Relaxed point defects in GeO (P212121)

Each is one defect in a periodic cell, named by the atoms that it adds and removes. Nearby atoms may have rearranged, and its site needn't be the most stable one. Unless it was free, the lattice is the bulk crystal's, which may come from another functional.

One interstitial Ga atom (GaGe32O32, charge +3), loosely relaxed in r2SCAN:
65
Lattice="0 10.0658 0 -9.2443 5.0329 0 0 0 10.6061" pbc="T T T"
Ge -5.188 7.772 0.005
Ge -0.544 2.583 0.128
Ge -0.462 7.498 0.115
Ge -5.073 12.645 0.07
O -1.323 4.27 0.675
O -1.249 9.26 0.685
O -5.948 9.407 0.725
O -6.021 4.402 0.859
O -4.379 2.556 1.947
O -4.623 7.362 1.922
Ga -5.871 5.954 1.989
O -9.059 12.724 1.989
O -9.239 7.756 2.056
Ge -1.478 4.025 2.615
Ge -2.893 6.802 2.559
Ge -1.203 8.942 2.554
Ge -6.278 9.277 2.621
Ge -3.277 11.246 2.68
Ge -5.912 3.238 2.814
Ge -8.104 6.6 2.827
Ge -8.009 11.366 2.751
O -9.224 5.157 3.289
O -4.791 10.186 3.292
O -5.156 4.879 3.368
O -0.249 5.257 3.355
O -3.278 6.707 4.415
O -7.926 11.695 4.643
O -3.287 11.661 4.583
O -7.91 6.782 4.658
Ge -4.14 5.022 5.044
Ge -8.676 5.032 5.236
Ge -8.846 10.009 5.2
Ge -4.128 9.953 5.161
Ge -1.811 2.491 5.373
Ge -1.827 7.57 5.429
Ge -6.382 12.467 5.443
Ge -6.334 7.609 5.481
O -0.952 0.825 5.991
O -5.545 5.907 5.973
O -1.058 5.87 6.019
O -5.589 10.81 6.013
O -2.378 2.424 7.242
O -6.922 7.465 7.309
O -2.424 7.483 7.282
O -6.927 12.451 7.28
Ge -0.954 1.262 7.91
Ge -3.564 3.76 7.911
Ge -5.578 6.14 7.938
Ge -1.004 6.267 7.922
Ge -5.559 11.171 7.949
Ge -8.233 13.657 7.919
Ge -8.219 8.681 7.979
Ge -3.54 8.85 7.971
O -6.89 4.923 8.59
O -2.173 4.947 8.608
O -6.846 9.967 8.637
O -2.11 9.987 8.635
O -3.637 3.43 9.869
O -3.624 8.506 9.931
O -8.23 13.374 9.886
O -8.263 8.431 9.96
Ge -7.583 5.038 10.375
Ge -2.806 5.122 10.432
Ge -7.511 10.16 10.427
Ge -2.708 10.197 10.467

One interstitial Ga atom (GaGe32O32, charge +1), loosely relaxed in r2SCAN:
65
Lattice="0 10.0658 0 -9.2443 5.0329 0 0 0 10.6061" pbc="T T T"
Ge -4.962 7.419 0.061
Ge -5.152 12.604 0.14
Ge -0.506 2.517 0.2
Ge -0.6 7.602 0.161
O -5.787 9.116 0.649
O -5.979 4.234 0.664
O -1.35 9.318 0.671
O -1.347 4.222 0.806
O -4.254 7.616 1.939
O -4.622 2.694 2.026
O -8.994 7.676 2.015
O -0.046 7.718 2.041
Ga -8.203 9.468 2.308
Ge -5.782 8.713 2.55
Ge -6.026 3.997 2.578
Ge -1.369 9.083 2.634
Ge -7.663 11.988 2.61
Ge -1.844 3.986 2.707
Ge -3.311 6.224 2.708
Ge -7.783 6.322 2.685
Ge -3.401 11.43 2.661
O -0.026 0.167 3.31
O -4.827 10.157 3.269
O -4.782 5.192 3.354
O -0.413 4.93 3.458
O -7.924 11.792 4.524
O -7.835 6.718 4.597
O -3.236 6.663 4.575
O -3.353 11.672 4.594
Ge -4.175 9.972 5.127
Ge -8.698 5.047 5.175
Ge -4.114 4.981 5.201
Ge -8.734 10.078 5.164
Ge -1.849 2.477 5.397
Ge -6.361 7.551 5.444
Ge -1.759 7.552 5.403
Ge -6.413 12.569 5.435
O -0.979 0.828 5.984
O -5.577 5.846 6
O -0.952 5.87 6.017
O -5.64 10.856 5.972
O -2.387 7.416 7.249
O -2.405 2.393 7.27
O -6.998 7.402 7.28
O -7.009 12.438 7.277
Ge -0.99 1.197 7.91
Ge -5.635 6.145 7.941
Ge -0.977 6.221 7.938
Ge -3.577 8.725 7.92
Ge -5.604 11.183 7.9
Ge -3.609 3.675 7.994
Ge -8.252 8.661 7.968
Ge -8.281 13.672 7.971
O -6.901 4.889 8.602
O -2.185 4.905 8.619
O -6.821 9.891 8.571
O -2.189 9.956 8.569
O -3.544 8.34 9.832
O -3.623 3.379 9.94
O -8.27 8.372 9.913
O -8.303 13.401 9.943
Ge -7.51 5.044 10.436
Ge -2.786 5.074 10.448
Ge -2.849 10.1 10.41
Ge -7.298 10.016 10.45

One interstitial Ga atom (GaGe32O32, charge -1), loosely relaxed in r2SCAN:
65
Lattice="0 10.0658 0 -9.2443 5.0329 0 0 0 10.6061" pbc="T T T"
Ge -5.036 7.379 0.095
Ge -0.612 2.504 0.186
Ge -5.109 12.518 0.151
Ge -0.541 7.57 0.263
O -5.962 4.145 0.665
O -5.886 9.047 0.652
O -1.414 9.303 0.728
O -1.417 4.209 0.829
O -8.995 7.496 1.896
O -4.332 7.565 1.897
O -8.989 12.674 1.914
O -4.469 2.657 1.959
Ga -8.302 9.292 2.286
Ge -7.489 11.825 2.492
Ge -2.875 1.883 2.648
Ge -5.952 3.896 2.611
Ge -7.897 6.133 2.637
Ge -2.717 6.921 2.642
Ge -5.857 8.589 2.601
Ge -1.842 9.466 2.612
Ge -2.116 4.363 2.708
O -4.988 9.984 3.34
O -0.214 10.161 3.318
O -4.895 5.137 3.37
O -0.437 4.754 3.503
O -3.21 6.799 4.524
O -7.901 11.713 4.458
O -3.306 11.742 4.515
O -7.927 6.601 4.559
Ge -4.071 5.072 5.019
Ge -4.156 10.01 4.995
Ge -8.814 4.935 5.137
Ge -8.724 10.082 5.165
Ge -6.456 7.47 5.378
Ge -6.441 12.533 5.403
Ge -1.827 2.506 5.468
Ge -1.757 7.621 5.458
O -5.616 10.859 5.949
O -1.023 0.798 6.005
O -5.574 5.843 5.96
O -0.941 5.918 5.996
O -7.062 7.334 7.248
O -2.416 2.364 7.318
O -2.389 7.415 7.277
O -7.063 12.374 7.263
Ge -1.013 1.114 7.929
Ge -5.632 6.137 7.873
Ge -0.983 6.198 7.939
Ge -3.665 8.656 7.924
Ge -5.646 11.126 7.873
Ge -3.639 3.661 7.974
Ge -8.28 8.636 7.951
Ge -8.278 13.665 7.967
O -6.853 9.82 8.532
O -6.848 4.832 8.555
O -2.219 4.909 8.605
O -2.273 9.921 8.567
O -3.624 8.321 9.841
O -3.631 3.367 9.896
O -8.369 8.371 9.89
O -8.312 13.41 9.892
Ge -7.438 5.005 10.42
Ge -2.831 5.068 10.441
Ge -2.909 10.062 10.394
Ge -7.361 9.99 10.484

One interstitial Ga atom (GaGe32O32, atomic moments summing to 0.6 μB), loosely relaxed in r2SCAN:
65
Lattice="0 10.0658 0 -9.2443 5.0329 0 0 0 10.6061" pbc="T T T"
Ge -5.092 7.511 0.066
Ge -0.532 7.562 0.138
Ge -5.108 12.584 0.139
Ge -0.554 2.483 0.191
O -5.93 4.23 0.647
O -5.9 9.212 0.622
O -1.345 9.25 0.672
O -1.359 4.158 0.891
O -8.956 7.586 1.936
O -4.438 7.676 1.904
O -4.515 2.704 1.987
O -9.166 12.749 1.979
Ga -8.429 9.448 2.171
Ge -5.881 8.807 2.541
Ge -7.568 11.907 2.532
Ge -5.934 4.005 2.58
Ge -1.377 8.955 2.619
Ge -7.805 6.255 2.665
Ge -3.177 6.449 2.675
Ge -3.269 11.449 2.67
Ge -2.054 3.974 2.83
O -0.058 0.102 3.295
O -4.768 5.298 3.298
O -4.851 10.184 3.262
O -0.493 4.84 3.502
O -7.897 11.716 4.451
O -7.866 6.665 4.584
O -3.221 6.702 4.629
O -3.322 11.628 4.617
Ge -8.717 4.98 5.148
Ge -4.078 5.015 5.096
Ge -4.182 9.94 5.078
Ge -8.733 10.025 5.129
Ge -1.825 2.439 5.411
Ge -6.38 7.501 5.414
Ge -1.726 7.538 5.448
Ge -6.408 12.519 5.389
O -0.972 0.781 5.992
O -5.577 5.808 5.965
O -0.913 5.859 6.029
O -5.641 10.814 5.955
O -7.005 12.417 7.248
O -2.366 2.378 7.299
O -6.988 7.363 7.27
O -2.33 7.417 7.305
Ge -0.966 1.146 7.921
Ge -5.582 6.129 7.894
Ge -8.252 8.629 7.946
Ge -3.574 8.696 7.94
Ge -5.612 11.148 7.869
Ge -3.551 3.693 7.991
Ge -0.92 6.198 7.954
Ge -8.237 13.683 7.953
O -6.828 9.855 8.53
O -6.833 4.864 8.575
O -2.199 9.943 8.599
O -2.13 4.904 8.66
O -3.589 3.364 9.921
O -8.348 8.415 9.897
O -3.605 8.356 9.863
O -8.266 13.411 9.911
Ge -7.443 5.044 10.414
Ge -7.39 10.103 10.4
Ge -2.841 10.078 10.443
Ge -2.772 5.049 10.498

One interstitial Ga atom (GaGe32O32, charge +2, atomic moments summing to 0.6 μB), loosely relaxed in r2SCAN:
65
Lattice="0 10.0658 0 -9.2443 5.0329 0 0 0 10.6061" pbc="T T T"
Ge -5.129 12.71 0.08
Ge -0.513 2.577 0.194
Ge -0.505 7.529 0.156
O -1.347 4.255 0.705
O -1.288 9.258 0.679
O -5.932 9.407 0.743
O -6.045 4.431 0.811
O -4.568 7.271 1.84
O -4.448 2.595 1.933
Ga -5.868 5.93 2.009
O -9.149 7.763 2.04
O -9.125 12.73 2.015
Ge -2.828 6.661 2.529
Ge -1.645 4.087 2.619
Ge -1.328 9.017 2.592
Ge -6.211 9.342 2.647
Ge -8.084 11.358 2.745
Ge -3.15 11.422 2.657
Ge -8.061 6.581 2.814
Ge -5.969 13.289 2.857
O -9.149 5.154 3.311
O -4.695 10.238 3.259
O -5.206 4.853 3.41
O -0.302 5.227 3.372
O -3.294 6.661 4.414
O -7.96 11.664 4.646
O -3.239 11.71 4.593
O -7.873 6.805 4.658
Ge -4.138 5.002 5.046
Ge -4.064 10.002 5.103
Ge -8.633 5.054 5.22
Ge -8.873 9.966 5.192
Ge -1.769 2.523 5.407
Ge -1.843 7.534 5.387
Ge -6.415 12.426 5.429
Ge -6.301 7.609 5.493
O -0.918 0.845 5.983
O -1.073 5.841 6.021
O -5.538 5.893 5.987
O -5.565 10.808 5.986
O -2.349 2.421 7.271
O -6.909 7.449 7.326
O -2.425 7.473 7.259
O -6.93 12.432 7.27
Ge -0.933 1.234 7.917
Ge -3.557 3.741 7.933
Ge -5.576 6.109 7.946
Ge -1.005 6.264 7.91
Ge -3.55 8.833 7.944
Ge -5.548 11.159 7.929
Ge -8.243 13.636 7.929
Ge -8.208 8.666 7.995
O -6.897 4.9 8.588
O -2.165 4.939 8.604
O -6.839 9.964 8.631
O -2.131 9.984 8.614
O -3.651 3.451 9.891
O -3.632 8.505 9.903
O -8.257 13.382 9.902
O -8.263 8.45 9.962
Ge -7.61 5.056 10.368
Ge -2.789 5.14 10.432
Ge -7.491 10.164 10.438
Ge -2.734 10.185 10.452
Ge -5.194 7.771 10.589
